Relaxed crystal structures

CsNiH2 (Cmcm), relaxed in r2SCAN:
{"group": "Cmcm", "cell": {"a": 5.666, "b": 11.283, "c": 4.825}, "sites": [["Cs", "4c", 0, 0.1539, 0.25], ["Ni", "4c", 0, 0.4966, 0.25], ["H", "8f", 0, 0.4056, 0.5043]]}

NaAlH2 (Cmcm), relaxed in r2SCAN:
{"group": "Cmcm", "cell": {"a": 4.921, "b": 11.319, "c": 4.474}, "sites": [["Na", "4c", 0, 0.1624, 0.25], ["Al", "4c", 0, 0.4409, 0.25], ["H", "8g", 0.2526, 0.3438, 0.25]]}

NaMgH2 (P4/mmm), relaxed in r2SCAN:
{"group": "P4/mmm", "cell": {"a": 3.79, "c": 7.696}, "sites": [["Na", "1c", 0.5, 0.5, 0], ["Na", "1d", 0.5, 0.5, 0.5], ["Mg", "2g", 0, 0, 0.2163], ["H", "4i", 0, 0.5, 0.2991]]}

NaSiH2 (P-3m1), relaxed in r2SCAN:
{"group": "P-3m1", "cell": {"a": 3.858, "c": 11.487}, "sites": [["Si", "2d", "1/3", "2/3", 0.0312], ["H", "2d", "1/3", "2/3", 0.1611], ["Na", "2d", "1/3", "2/3", 0.3943], ["H", "2d", "1/3", "2/3", 0.6074]]}

LiAlH2 (C2/c), relaxed in r2SCAN:
{"group": "C2/c", "cell": {"a": 4.723, "b": 10.878, "c": 4.747, "beta": 112.68}, "sites": [["Li", "4e", 0, 0.1933, 0.25], ["Al", "4e", 0, 0.448, 0.25], ["H", "8f", 0.2734, 0.3407, 0.3441]]}

LiCrH2 (C2/m), relaxed in r2SCAN:
{"group": "C2/m", "cell": {"a": 5.187, "b": 2.799, "c": 9.698, "beta": 103.5}, "sites": [["Li", "4i", 0.4126, 0, 0.1238], ["Cr", "4i", 0.2719, 0, 0.3804], ["H", "2a", 0, 0, 0], ["H", "2c", 0, 0, 0.5], ["H", "4i", 0.2319, 0, 0.7525]]}

LiVH2 (C2/m), relaxed in r2SCAN:
{"group": "C2/m", "cell": {"a": 5.045, "b": 2.54, "c": 9.868, "beta": 102.6}, "sites": [["Li", "4i", 0.4079, 0, 0.1215], ["V", "4i", 0.2744, 0, 0.3776], ["H", "2a", 0, 0, 0], ["H", "2c", 0, 0, 0.5], ["H", "4i", 0.2352, 0, 0.7595]]}

LiVH2 (C2/m), relaxed in r2SCAN:
{"group": "C2/m", "cell": {"a": 4.568, "b": 2.849, "c": 9.542, "beta": 98.68}, "sites": [["Li", "4i", 0.368, 0, 0.1227], ["V", "4i", 0.0915, 0, 0.3787], ["H", "2a", 0, 0, 0], ["H", "2d", 0, 0.5, 0.5], ["H", "4i", 0.7215, 0, 0.267]]}

LiCrH2 (C2/m), relaxed in r2SCAN:
{"group": "C2/m", "cell": {"a": 5.197, "b": 2.793, "c": 9.482, "beta": 93.31}, "sites": [["Li", "4i", 0.1281, 0, 0.3769], ["Cr", "4i", 0.3375, 0, 0.1192], ["H", "2a", 0, 0, 0], ["H", "2d", 0, 0.5, 0.5], ["H", "4i", 0.1831, 0, 0.7467]]}

LiCrH2 (P4/nmm), relaxed in r2SCAN:
{"group": "P4/nmm", "origin": 1, "cell": {"a": 2.893, "c": 7.863}, "sites": [["Cr", "2c", 0, 0.5, 0.1258], ["H", "2c", 0, 0.5, 0.3655], ["Li", "2c", 0, 0.5, 0.6276], ["H", "2c", 0, 0.5, 0.8762]]}

NaAlH2 (C2/m), relaxed in r2SCAN:
{"group": "C2/m", "cell": {"a": 10.49, "b": 4.63, "c": 6.024, "beta": 102.73}, "sites": [["Na", "4i", 0.6265, 0, 0.3548], ["Al", "4i", 0.2677, 0, 0.1068], ["H", "4i", 0.1819, 0, 0.3126], ["H", "4i", 0.4133, 0, 0.2855]]}
